Relaxed point defects in Cu6Zn3Sn3Se4S8 (Cm)

Each is one defect in a periodic cell, named by the atoms that it adds and removes. Nearby atoms may have rearranged, and its site needn't be the most stable one. Unless it was free, the lattice is the bulk crystal's, which may come from another functional.

Sn in place of one Cu atom (Cu23S32Se16Sn13Zn12, charge +2, atomic moments summing to 0.8 μB), loosely relaxed in r2SCAN:
96
Lattice="7.7995 -7.7428 -0.0052 7.7995 7.7428 -0.0052 3.8983 0 16.5707" pbc="T T T"
Se 4.028 -0.008 1.234
Se 11.75 -0.005 1.23
Se 7.885 -3.884 1.268
S 11.669 -3.862 1.317
S 15.54 0.005 1.345
Se 7.887 3.871 1.267
S 11.601 3.892 1.315
S 7.739 -0.006 1.355
Sn 5.794 -3.782 2.698
Zn 9.834 -3.787 2.742
Sn 1.974 -0.104 2.697
Zn 13.657 -0.096 2.731
Zn 5.91 0.018 2.822
Sn 9.729 0.007 2.769
Zn 9.781 3.848 2.817
Sn 5.84 3.853 2.77
S 9.986 -5.767 4.091
S 13.401 1.88 4.087
S 9.758 -1.986 4.23
S 5.828 -1.874 4.244
S 13.633 -1.894 4.224
S 5.868 1.886 4.243
S 9.723 1.98 4.237
S 9.76 5.737 4.246
Cu 3.898 -1.937 5.443
Cu 11.699 -1.938 5.419
Cu 7.795 -1.849 5.353
Cu 7.799 1.932 5.43
Cu 7.793 5.724 5.361
Sn 7.793 -5.804 5.517
Cu 3.968 1.928 5.489
Cu 11.622 1.941 5.483
Se 11.789 -3.86 6.887
Se 3.805 -0.011 6.897
Se 7.87 0.02 6.891
Se 11.601 -0.015 6.87
Se 7.714 3.843 6.877
Se 11.777 3.879 6.905
Se 7.715 -3.622 7.034
Se 15.668 -0.244 7.043
Sn 5.844 0.004 8.435
Sn 9.725 3.862 8.435
Zn 13.672 -3.882 8.487
Sn 9.845 -3.84 8.529
Zn 9.74 0.009 8.483
Sn 13.523 -0.037 8.526
Zn 2.053 -0.023 8.594
Zn 13.552 3.887 8.583
S 9.738 -5.854 9.915
S 5.847 -1.953 9.929
S 13.644 -2.021 9.93
S 9.766 -1.851 9.93
S 9.751 1.885 9.884
S 5.856 1.981 9.887
S 13.667 1.975 9.912
S 9.76 5.82 9.93
Cu 11.706 -5.705 11.084
Cu 11.699 -2.042 11.141
Cu 7.804 -1.82 11.116
Cu 15.597 -1.846 11.117
Cu 7.799 1.828 11.091
Cu 15.598 1.832 11.135
Cu 11.693 2.042 11.087
Cu 11.701 5.7 11.128
Se 7.878 -3.863 12.417
Se 3.982 0.009 12.415
Se 11.785 0.012 12.415
Se 7.88 3.856 12.415
S 11.636 -3.889 12.464
S 7.743 0.01 12.465
S 15.54 -0.009 12.464
S 11.637 3.86 12.462
Zn 9.809 -3.885 13.937
Sn 13.618 -3.88 13.895
Zn 5.912 0.002 13.935
Sn 9.722 -0.001 13.898
Zn 13.708 -0.003 13.938
Sn 17.522 -0.003 13.893
Zn 9.808 3.86 13.936
Sn 13.613 3.864 13.898
S 9.751 -5.764 15.349
S 9.766 -1.994 15.331
S 5.841 -1.885 15.333
S 13.648 -1.894 15.335
S 5.856 1.883 15.349
S 13.651 1.882 15.342
S 9.763 1.979 15.344
S 9.76 5.753 15.335
Cu 11.7 -5.932 16.521
Cu 7.797 -2.05 16.49
Cu 15.601 -2.054 16.502
Cu 11.704 -1.818 16.535
Cu 11.702 1.81 16.539
Cu 7.807 2.059 16.519
Cu 15.595 2.067 16.522
Cu 11.697 5.929 16.534

Sn in place of one Zn atom (Cu24S32Se16Sn13Zn11, charge +2), loosely relaxed in r2SCAN:
96
Lattice="7.7995 -7.7428 -0.0052 7.7995 7.7428 -0.0052 3.8983 0 16.5707" pbc="T T T"
Se 7.885 -3.869 1.284
Se 3.989 0.003 1.283
Se 11.779 0.001 1.28
Se 7.887 3.874 1.283
S 11.64 -3.872 1.365
S 7.745 -0.001 1.365
S 15.537 -0.001 1.357
S 11.641 3.872 1.362
Sn 5.834 -3.876 2.776
Zn 9.795 -3.862 2.822
Sn 1.934 -0.004 2.77
Zn 5.903 -0.009 2.818
Sn 9.733 -0.005 2.787
Zn 13.689 -0.007 2.81
Sn 5.835 3.867 2.776
Zn 9.799 3.853 2.821
S 9.742 -5.763 4.233
S 9.747 -1.988 4.247
S 5.857 -1.891 4.24
S 13.633 -1.889 4.233
S 5.859 1.88 4.237
S 13.63 1.879 4.231
S 9.745 1.979 4.246
S 9.745 5.754 4.231
Cu 7.784 -5.766 5.375
Cu 3.902 -1.967 5.382
Cu 7.801 -1.938 5.419
Cu 11.695 -1.938 5.417
Cu 7.801 1.942 5.419
Cu 11.692 1.945 5.417
Cu 3.904 1.982 5.373
Cu 7.79 5.774 5.377
Se 3.914 0.007 6.789
Se 15.574 0.002 6.801
Se 7.691 -3.874 6.869
Se 11.788 -3.873 6.88
Se 7.896 0.001 6.872
Se 11.587 0.002 6.856
Se 7.69 3.876 6.87
Se 11.789 3.878 6.88
Sn 9.734 -3.77 8.366
Sn 17.564 -0.003 8.437
Sn 9.734 3.765 8.37
Zn 13.649 -3.872 8.485
Sn 5.934 -0.002 8.476
Zn 9.751 -0.002 8.483
Sn 13.529 -0.002 8.477
Zn 13.65 3.868 8.485
S 9.747 -5.778 9.949
S 5.846 -1.991 9.899
S 13.657 -1.992 9.9
S 9.755 -1.873 9.905
S 9.752 1.868 9.907
S 5.845 1.989 9.9
S 13.659 1.99 9.9
S 9.748 5.774 9.951
Cu 11.707 -5.698 11.131
Cu 11.699 -2.031 11.109
Cu 7.797 -1.818 11.097
Cu 15.586 -1.845 11.134
Cu 7.793 1.822 11.103
Cu 15.585 1.848 11.138
Cu 11.701 2.033 11.106
Cu 11.71 5.699 11.13
Se 7.876 -3.851 12.423
Se 3.97 0.001 12.429
Se 11.775 0.001 12.419
Se 7.877 3.855 12.423
S 11.64 -3.86 12.47
S 7.741 0 12.47
S 15.544 0.001 12.473
S 11.641 3.86 12.47
Sn 13.618 -3.874 13.92
Zn 5.913 -0.002 13.949
Sn 9.717 -0.002 13.922
Zn 13.699 -0.002 13.946
Sn 17.517 -0.002 13.93
Zn 9.808 3.867 13.949
Sn 13.618 3.868 13.92
Zn 9.806 -3.871 13.95
S 9.755 -5.753 15.357
S 9.756 -1.99 15.357
S 5.857 -1.886 15.355
S 13.656 -1.887 15.351
S 5.854 1.881 15.356
S 13.655 1.882 15.352
S 9.758 1.987 15.356
S 9.753 5.75 15.357
Cu 11.704 -1.813 16.547
Cu 7.801 2.059 16.546
Cu 15.6 2.058 16.545
Cu 11.704 5.927 16.545
Cu 11.701 -5.923 16.552
Cu 7.8 -2.052 16.555
Cu 15.597 -2.054 16.552
Cu 11.703 1.819 16.554
